Relaxed structures from a DFT study of In on Al's site at the threading edge (a-type) dislocation in AlN (P63mc)

They can include metastable forms and reference structures, such as a clean host or a free molecule. Learned potentials proposed many of the starting structures, and made any amorphous part.

The defect in the dipole's cell (Al339InN340, charge -1, net moment 1 μB), relaxed in r2SCAN:
680
Lattice="26.4386 0 -0.0002 1.6211 26.9622 -0.0001 0 0 9.9566" pbc="T T T"
Al 23.518 18.97 0.039
N 8.976 9.054 1.823
N 22.17 16.204 1.838
N 18.92 0.189 1.897
N 22.196 0.165 1.897
N 15.618 0.337 1.896
N 25.509 0.274 1.898
N 2.395 0.44 1.897
N 12.297 0.539 1.897
N 5.713 0.602 1.898
N 9.003 0.656 1.899
N 20.574 2.818 1.895
N 23.816 2.839 1.896
N 17.328 2.89 1.896
N 0.657 2.951 1.897
N 3.975 3.117 1.899
N 14.038 3.051 1.898
N 7.335 3.311 1.902
N 10.686 3.277 1.9
N 19.011 5.508 1.893
N 22.192 5.479 1.892
N 25.384 5.531 1.895
N 15.807 5.619 1.898
N 2.176 5.663 1.9
N 12.533 5.828 1.905
N 5.475 5.881 1.908
N 8.99 6.241 1.933
N 20.657 8.178 1.884
N 23.723 8.186 1.885
N 17.611 8.265 1.884
N 26.776 8.29 1.886
N 14.621 8.443 1.882
N 3.332 8.483 1.882
N 11.744 8.718 1.859
N 6.199 8.77 1.857
N 19.201 10.934 1.876
N 22.185 10.876 1.876
N 25.17 10.95 1.878
N 1.674 11.144 1.881
N 16.26 11.116 1.878
N 4.579 11.388 1.874
N 13.359 11.354 1.873
N 7.479 11.622 1.859
N 10.472 11.607 1.86
N 20.702 13.586 1.864
N 23.656 13.597 1.868
N 17.789 13.786 1.873
N 26.57 13.809 1.879
N 3.044 14.041 1.878
N 14.884 14.02 1.876
N 5.977 14.241 1.872
N 11.963 14.228 1.872
N 8.973 14.305 1.87
N 19.302 16.433 1.861
N 25.039 16.457 1.878
N 1.507 16.7 1.878
N 16.409 16.693 1.873
N 4.458 16.886 1.877
N 13.471 16.88 1.875
N 7.46 16.981 1.877
N 10.479 16.979 1.876
N 20.857 19.078 1.857
N 23.434 19.084 1.886
N 26.297 19.344 1.879
N 18.025 19.352 1.859
N 2.851 19.519 1.878
N 15.067 19.528 1.874
N 5.9 19.632 1.882
N 12.039 19.637 1.879
N 8.973 19.673 1.881
N 20.294 21.844 1.906
N 16.97 22.086 1.892
N 27.39 22.061 1.902
N 4.2 22.222 1.892
N 13.752 22.245 1.888
N 7.394 22.311 1.889
N 10.571 22.32 1.888
N 22.168 24.442 1.902
N 25.532 24.544 1.901
N 18.818 24.583 1.895
N 2.441 24.736 1.894
N 15.496 24.792 1.892
N 5.733 24.89 1.894
N 12.228 24.932 1.893
N 8.987 24.966 1.894
N 23.96 21.803 2.119
Al 19.369 18.228 2.447
Al 22.049 20.613 2.435
Al 18.554 21.095 2.446
Al 18.94 1.993 2.474
Al 22.196 1.968 2.474
Al 15.657 2.136 2.474
Al 25.475 2.069 2.475
Al 2.346 2.229 2.477
Al 12.332 2.343 2.475
Al 5.681 2.404 2.476
Al 9.005 2.469 2.475
Al 20.594 4.615 2.477
Al 23.797 4.635 2.478
Al 0.587 4.741 2.48
Al 17.387 4.686 2.478
Al 14.136 4.843 2.48
Al 3.864 4.903 2.482
Al 7.236 5.105 2.498
Al 10.798 5.064 2.503
Al 19.105 7.303 2.481
Al 22.192 7.273 2.481
Al 25.282 7.325 2.483
Al 16.049 7.412 2.483
Al 1.908 7.453 2.486
Al 4.898 7.643 2.487
Al 13.057 7.598 2.485
Al 7.707 7.945 2.497
Al 10.218 7.904 2.489
Al 20.678 9.968 2.48
Al 23.698 9.977 2.481
Al 17.679 10.06 2.48
Al 26.698 10.085 2.483
Al 14.731 10.244 2.479
Al 3.208 10.281 2.481
Al 6.106 10.541 2.477
Al 11.831 10.5 2.475
Al 8.971 10.753 2.474
Al 19.198 12.718 2.476
Al 22.182 12.655 2.477
Al 25.166 12.735 2.48
Al 1.655 12.944 2.48
Al 16.27 12.915 2.475
Al 13.363 13.146 2.475
Al 4.568 13.176 2.478
Al 7.488 13.373 2.479
Al 10.451 13.361 2.478
Al 20.684 15.351 2.47
Al 23.662 15.364 2.477
Al 17.787 15.581 2.471
Al 26.56 15.606 2.48
Al 3.033 15.837 2.477
Al 14.888 15.818 2.474
Al 5.98 16.017 2.479
Al 11.952 16.005 2.477
Al 8.969 16.076 2.478
Al 22.152 17.93 2.46
Al 24.936 18.253 2.487
Al 1.405 18.501 2.472
Al 16.498 18.494 2.468
Al 4.401 18.673 2.475
Al 13.526 18.668 2.473
Al 7.444 18.763 2.476
Al 10.497 18.761 2.475
Al 25.777 21.092 2.46
Al 2.623 21.296 2.463
Al 15.314 21.305 2.463
Al 5.817 21.416 2.472
Al 12.14 21.422 2.47
Al 8.982 21.458 2.472
Al 20.464 23.632 2.456
Al 23.871 23.626 2.485
Al 27.252 23.842 2.464
Al 17.11 23.871 2.463
Al 4.119 24.006 2.471
Al 13.831 24.034 2.468
Al 7.373 24.1 2.472
Al 10.598 24.111 2.471
Al 22.175 26.262 2.468
Al 25.493 26.349 2.464
Al 18.866 26.384 2.469
Al 2.386 26.523 2.473
Al 15.543 26.588 2.47
Al 5.703 26.682 2.473
Al 12.25 26.732 2.471
Al 8.987 26.764 2.473
N 7.678 7.847 4.346
N 10.251 7.82 4.345
N 8.969 10.722 4.332
N 20.671 15.317 4.347
N 22.164 17.868 4.316
N 19.338 18.172 4.323
N 18.938 2.017 4.386
N 22.197 1.998 4.386
N 25.482 2.108 4.384
N 15.653 2.162 4.386
N 2.35 2.264 4.386
N 5.686 2.433 4.391
N 12.324 2.371 4.39
N 9.004 2.493 4.391
N 20.595 4.63 4.381
N 17.389 4.7 4.383
N 23.797 4.654 4.382
N 0.586 4.763 4.383
N 3.86 4.927 4.388
N 14.138 4.862 4.387
N 7.247 5.134 4.396
N 10.775 5.101 4.394
N 19.11 7.301 4.373
N 22.192 7.275 4.374
N 25.278 7.326 4.374
N 1.894 7.446 4.372
N 16.062 7.402 4.371
N 4.865 7.618 4.366
N 13.086 7.572 4.365
N 17.671 10.043 4.368
N 20.675 9.957 4.368
N 23.7 9.967 4.369
N 26.704 10.07 4.37
N 14.723 10.221 4.367
N 3.212 10.262 4.369
N 6.109 10.511 4.356
N 11.825 10.47 4.358
N 22.182 12.637 4.361
N 19.183 12.694 4.361
N 25.179 12.714 4.365
N 1.667 12.924 4.369
N 16.252 12.888 4.365
N 13.346 13.122 4.364
N 4.581 13.153 4.365
N 10.441 13.339 4.354
N 7.495 13.352 4.354
N 23.676 15.333 4.354
N 17.766 15.548 4.357
N 26.566 15.59 4.367
N 3.045 15.816 4.367
N 14.871 15.794 4.364
N 5.989 16.001 4.364
N 11.941 15.988 4.363
N 8.968 16.063 4.363
N 24.93 18.245 4.368
N 1.41 18.482 4.365
N 16.49 18.47 4.361
N 4.406 18.663 4.371
N 13.522 18.657 4.367
N 7.447 18.758 4.37
N 10.496 18.756 4.369
N 21.84 20.618 4.398
N 18.542 21.093 4.375
N 25.87 21.111 4.386
N 2.643 21.304 4.373
N 15.316 21.31 4.377
N 5.823 21.424 4.378
N 12.142 21.428 4.377
N 8.985 21.466 4.377
N 20.474 23.663 4.384
N 23.917 23.723 4.413
N 17.109 23.895 4.38
N 27.269 23.887 4.382
N 4.126 24.032 4.383
N 7.377 24.119 4.382
N 10.599 24.128 4.381
N 13.829 24.053 4.38
N 22.178 26.293 4.39
N 18.863 26.41 4.386
N 25.508 26.413 4.378
N 2.394 26.565 4.385
N 15.537 26.615 4.385
N 5.709 26.713 4.386
N 8.989 26.788 4.386
N 12.247 26.756 4.385
Al 12.545 5.833 4.941
Al 5.458 5.89 4.941
Al 8.98 6.297 4.863
Al 8.974 8.995 4.944
Al 20.866 18.995 4.915
Al 20.33 21.825 4.912
Al 16.989 22.092 4.948
Al 18.923 0.206 4.959
Al 22.202 0.19 4.962
Al 25.516 0.315 4.963
Al 15.62 0.356 4.959
Al 2.396 0.471 4.964
Al 5.714 0.625 4.962
Al 12.297 0.559 4.959
Al 9.003 0.673 4.959
Al 20.575 2.835 4.962
Al 17.331 2.906 4.961
Al 23.817 2.861 4.963
Al 0.657 2.978 4.963
Al 3.972 3.143 4.961
Al 14.039 3.071 4.959
Al 7.335 3.333 4.954
Al 10.686 3.302 4.953
Al 19.016 5.516 4.962
Al 22.192 5.489 4.963
Al 25.38 5.543 4.962
Al 15.818 5.626 4.958
Al 2.164 5.676 4.959
Al 20.658 8.176 4.967
Al 23.722 8.186 4.967
Al 17.614 8.258 4.967
Al 26.772 8.286 4.968
Al 14.627 8.427 4.966
Al 3.324 8.471 4.968
Al 6.203 8.733 4.959
Al 11.741 8.684 4.957
Al 19.195 10.922 4.968
Al 22.185 10.868 4.969
Al 25.176 10.941 4.97
Al 1.681 11.131 4.968
Al 16.251 11.097 4.966
Al 13.347 11.331 4.964
Al 4.589 11.368 4.966
Al 7.488 11.594 4.964
Al 10.459 11.579 4.963
Al 20.695 13.571 4.968
Al 23.663 13.585 4.971
Al 17.776 13.765 4.963
Al 26.577 13.8 4.967
Al 3.056 14.024 4.967
Al 14.87 13.999 4.964
Al 5.987 14.223 4.967
Al 11.949 14.208 4.965
Al 8.971 14.29 4.965
Al 22.169 16.184 4.971
Al 19.295 16.409 4.955
Al 25.031 16.454 4.97
Al 1.509 16.689 4.968
Al 16.404 16.672 4.961
Al 4.461 16.873 4.969
Al 13.465 16.865 4.966
Al 7.461 16.972 4.967
Al 10.476 16.969 4.967
Al 23.376 19.045 5.014
Al 18.055 19.323 4.96
Al 26.283 19.33 4.974
Al 2.839 19.513 4.97
Al 15.081 19.517 4.964
Al 5.895 19.63 4.968
Al 12.044 19.633 4.966
Al 8.973 19.672 4.967
Al 24.309 22 5.046
Al 27.435 22.092 4.96
Al 4.199 22.235 4.963
Al 7.393 22.321 4.965
Al 10.574 22.329 4.963
Al 13.761 22.253 4.96
Al 22.178 24.461 4.967
Al 18.832 24.59 4.955
Al 25.574 24.629 4.977
Al 2.445 24.77 4.966
Al 15.502 24.808 4.958
Al 5.733 24.912 4.964
Al 12.23 24.948 4.961
Al 8.987 24.982 4.962
N 11.744 8.718 6.837
N 6.2 8.771 6.836
N 8.976 9.053 6.801
N 7.479 11.622 6.838
N 10.472 11.607 6.838
N 20.702 13.588 6.844
N 23.656 13.602 6.847
N 11.963 14.228 6.85
N 8.973 14.304 6.848
N 22.169 16.215 6.83
N 19.29 16.418 6.837
N 25.034 16.475 6.849
N 20.802 18.997 6.778
N 18.013 19.346 6.845
N 26.324 19.341 6.838
N 20.251 21.832 6.824
N 27.475 22.086 6.848
N 18.923 0.185 6.874
N 22.201 0.167 6.878
N 15.619 0.335 6.874
N 25.521 0.295 6.875
N 2.4 0.447 6.875
N 12.297 0.539 6.875
N 5.715 0.604 6.876
N 9.003 0.656 6.877
N 20.573 2.819 6.873
N 23.817 2.842 6.875
N 17.329 2.889 6.874
N 0.661 2.958 6.875
N 3.976 3.12 6.877
N 14.038 3.051 6.876
N 7.336 3.312 6.88
N 10.686 3.277 6.878
N 19.01 5.508 6.871
N 22.191 5.48 6.871
N 25.385 5.532 6.873
N 15.808 5.618 6.876
N 2.178 5.666 6.878
N 12.534 5.827 6.884
N 5.476 5.883 6.886
N 8.99 6.241 6.911
N 20.657 8.178 6.863
N 23.723 8.187 6.864
N 17.611 8.265 6.863
N 26.776 8.291 6.864
N 14.62 8.442 6.86
N 3.332 8.485 6.86
N 19.201 10.934 6.855
N 22.185 10.877 6.855
N 25.169 10.952 6.857
N 1.673 11.146 6.858
N 16.259 11.113 6.856
N 4.579 11.389 6.852
N 13.359 11.353 6.852
N 17.786 13.78 6.85
N 26.568 13.815 6.855
N 3.045 14.04 6.855
N 14.883 14.019 6.854
N 5.977 14.24 6.851
N 1.511 16.7 6.854
N 16.406 16.69 6.851
N 4.46 16.885 6.855
N 13.47 16.88 6.853
N 7.461 16.98 6.855
N 10.479 16.979 6.854
N 23.418 19.15 6.851
N 2.86 19.52 6.857
N 15.06 19.529 6.852
N 5.904 19.632 6.859
N 12.037 19.638 6.857
N 8.974 19.673 6.859
N 24.31 21.954 6.861
N 16.956 22.089 6.854
N 4.218 22.226 6.863
N 13.749 22.246 6.863
N 7.399 22.312 6.866
N 10.571 22.321 6.865
N 22.175 24.429 6.878
N 18.82 24.574 6.871
N 25.591 24.613 6.878
N 2.458 24.751 6.873
N 15.495 24.792 6.869
N 5.738 24.894 6.871
N 12.227 24.933 6.87
N 8.988 24.967 6.871
Al 22.17 17.954 7.434
Al 19.333 18.194 7.447
Al 24.933 18.288 7.445
Al 16.483 18.49 7.448
Al 21.599 20.563 7.412
Al 18.496 21.099 7.425
Al 25.921 21.109 7.428
Al 15.304 21.307 7.439
Al 5.827 21.416 7.45
Al 12.138 21.422 7.447
Al 20.459 23.626 7.433
Al 23.942 23.669 7.433
Al 17.105 23.872 7.44
Al 27.278 23.853 7.448
Al 4.127 24.009 7.449
Al 13.829 24.035 7.446
Al 10.598 24.111 7.449
Al 22.177 26.257 7.448
Al 18.867 26.381 7.444
Al 15.542 26.588 7.447
Al 12.25 26.733 7.449
Al 18.94 1.991 7.452
Al 22.195 1.971 7.453
Al 15.657 2.135 7.451
Al 25.481 2.081 7.456
Al 2.348 2.234 7.456
Al 12.332 2.344 7.453
Al 5.683 2.406 7.455
Al 9.005 2.47 7.454
Al 20.594 4.615 7.456
Al 23.797 4.637 7.457
Al 0.589 4.745 7.459
Al 17.387 4.685 7.456
Al 14.136 4.843 7.458
Al 3.865 4.905 7.461
Al 7.236 5.105 7.476
Al 10.798 5.064 7.481
Al 19.106 7.303 7.459
Al 22.191 7.274 7.459
Al 25.282 7.327 7.461
Al 16.049 7.412 7.461
Al 1.909 7.455 7.464
Al 4.899 7.644 7.465
Al 13.056 7.597 7.464
Al 7.707 7.945 7.475
Al 10.218 7.904 7.468
Al 20.678 9.969 7.458
Al 23.698 9.978 7.459
Al 17.679 10.06 7.459
Al 26.698 10.087 7.46
Al 14.73 10.242 7.457
Al 3.208 10.283 7.459
Al 6.106 10.541 7.455
Al 11.831 10.499 7.453
Al 8.971 10.753 7.453
Al 19.198 12.718 7.455
Al 22.183 12.658 7.455
Al 25.165 12.739 7.458
Al 1.653 12.946 7.456
Al 16.268 12.911 7.454
Al 13.362 13.146 7.454
Al 4.568 13.175 7.456
Al 7.488 13.373 7.458
Al 10.451 13.36 7.457
Al 20.683 15.354 7.451
Al 23.667 15.372 7.455
Al 17.779 15.57 7.45
Al 26.556 15.614 7.453
Al 3.035 15.834 7.456
Al 14.884 15.817 7.452
Al 5.982 16.016 7.457
Al 11.951 16.004 7.456
Al 8.969 16.075 7.457
Al 1.417 18.496 7.455
Al 4.408 18.671 7.454
Al 13.521 18.668 7.452
Al 7.447 18.762 7.454
Al 10.497 18.761 7.454
Al 2.658 21.301 7.451
Al 8.984 21.458 7.45
Al 7.376 24.101 7.45
Al 25.513 26.381 7.462
Al 2.392 26.533 7.453
Al 5.705 26.685 7.451
Al 8.988 26.765 7.451
N 16.062 7.403 9.35
N 4.866 7.617 9.344
N 13.086 7.573 9.344
N 7.679 7.847 9.324
N 10.252 7.821 9.323
N 17.673 10.044 9.346
N 20.675 9.958 9.346
N 23.7 9.966 9.347
N 26.704 10.068 9.348
N 14.724 10.221 9.346
N 3.215 10.258 9.347
N 6.111 10.509 9.335
N 11.826 10.471 9.336
N 8.97 10.722 9.31
N 22.183 12.639 9.339
N 19.186 12.699 9.339
N 25.18 12.712 9.343
N 1.675 12.913 9.346
N 16.254 12.889 9.344
N 4.586 13.149 9.343
N 13.347 13.122 9.342
N 10.442 13.338 9.333
N 7.497 13.351 9.333
N 20.679 15.332 9.325
N 23.68 15.334 9.331
N 17.77 15.551 9.337
N 26.591 15.56 9.341
N 3.058 15.805 9.346
N 14.873 15.794 9.343
N 5.994 15.999 9.343
N 11.942 15.987 9.341
N 8.97 16.062 9.341
N 22.191 17.921 9.299
N 19.356 18.184 9.323
N 25.023 18.167 9.326
N 1.456 18.456 9.347
N 16.488 18.469 9.339
N 4.423 18.661 9.349
N 13.521 18.656 9.346
N 7.453 18.758 9.349
N 10.498 18.755 9.348
N 21.495 20.694 9.276
N 26.07 21.04 9.305
N 23.87 23.78 9.337
N 18.935 2.022 9.363
N 22.197 1.996 9.364
N 25.481 2.103 9.365
N 15.65 2.166 9.364
N 2.35 2.263 9.366
N 5.686 2.434 9.37
N 12.323 2.373 9.368
N 9.004 2.494 9.369
N 20.595 4.63 9.36
N 17.389 4.702 9.361
N 23.797 4.652 9.36
N 0.585 4.762 9.362
N 3.86 4.926 9.367
N 14.137 4.864 9.365
N 7.246 5.134 9.374
N 10.774 5.102 9.372
N 19.11 7.301 9.351
N 22.192 7.275 9.352
N 25.278 7.325 9.352
N 1.894 7.445 9.351
N 18.465 21.118 9.353
N 2.682 21.309 9.364
N 15.297 21.313 9.355
N 5.834 21.425 9.357
N 12.138 21.428 9.355
N 8.987 21.466 9.355
N 20.435 23.683 9.36
N 17.094 23.903 9.358
N 27.272 23.878 9.367
N 4.131 24.035 9.362
N 7.378 24.121 9.36
N 10.598 24.129 9.359
N 13.825 24.055 9.359
N 22.163 26.309 9.366
N 18.854 26.422 9.362
N 25.506 26.399 9.375
N 2.395 26.564 9.365
N 15.533 26.621 9.362
N 5.71 26.714 9.365
N 8.989 26.789 9.364
N 12.246 26.757 9.363
Al 8.98 6.297 9.842
In 23.938 21.655 9.846
Al 18.916 0.213 9.937
Al 22.198 0.185 9.938
Al 25.512 0.305 9.944
Al 15.615 0.362 9.937
Al 2.395 0.469 9.942
Al 5.714 0.625 9.94
Al 12.295 0.562 9.937
Al 9.002 0.674 9.938
Al 20.575 2.834 9.94
Al 17.329 2.909 9.939
Al 23.817 2.859 9.941
Al 0.656 2.975 9.942
Al 3.972 3.142 9.939
Al 14.038 3.074 9.937
Al 7.334 3.334 9.933
Al 10.685 3.303 9.931
Al 19.016 5.516 9.94
Al 22.192 5.488 9.942
Al 25.38 5.542 9.941
Al 15.818 5.627 9.936
Al 2.164 5.675 9.937
Al 12.544 5.834 9.92
Al 5.457 5.889 9.919
Al 20.658 8.177 9.945
Al 23.722 8.185 9.945
Al 17.615 8.259 9.945
Al 26.772 8.285 9.946
Al 14.627 8.427 9.945
Al 3.325 8.468 9.946
Al 6.204 8.732 9.937
Al 11.741 8.685 9.936
Al 8.974 8.995 9.923
Al 19.196 10.925 9.946
Al 22.185 10.87 9.947
Al 25.176 10.939 9.948
Al 1.683 11.125 9.947
Al 16.252 11.098 9.944
Al 13.348 11.331 9.942
Al 4.59 11.365 9.944
Al 7.488 11.594 9.942
Al 10.459 11.579 9.941
Al 20.699 13.581 9.945
Al 23.664 13.585 9.948
Al 17.778 13.768 9.943
Al 26.587 13.783 9.946
Al 3.06 14.018 9.945
Al 14.871 13.999 9.942
Al 5.989 14.222 9.945
Al 11.95 14.208 9.944
Al 8.972 14.29 9.943
Al 22.179 16.21 9.936
Al 19.299 16.417 9.939
Al 25.064 16.414 9.948
Al 1.523 16.673 9.945
Al 16.405 16.673 9.94
Al 4.467 16.872 9.946
Al 13.466 16.864 9.944
Al 7.464 16.972 9.946
Al 10.477 16.969 9.945
Al 20.883 19.041 9.947
Al 18.05 19.333 9.935
Al 26.336 19.309 9.943
Al 2.86 19.512 9.945
Al 15.079 19.518 9.944
Al 5.904 19.631 9.947
Al 12.044 19.633 9.945
Al 8.976 19.672 9.946
Al 16.953 22.103 9.942
Al 4.215 22.239 9.947
Al 7.398 22.323 9.944
Al 10.573 22.33 9.943
Al 13.752 22.255 9.941
Al 22.161 24.476 9.931
Al 18.815 24.608 9.934
Al 25.536 24.576 9.941
Al 2.441 24.766 9.942
Al 15.495 24.814 9.937
Al 5.734 24.914 9.942
Al 12.228 24.95 9.939
Al 8.988 24.983 9.941
Al 20.21 21.863 9.955
Al 27.452 22.079 9.95
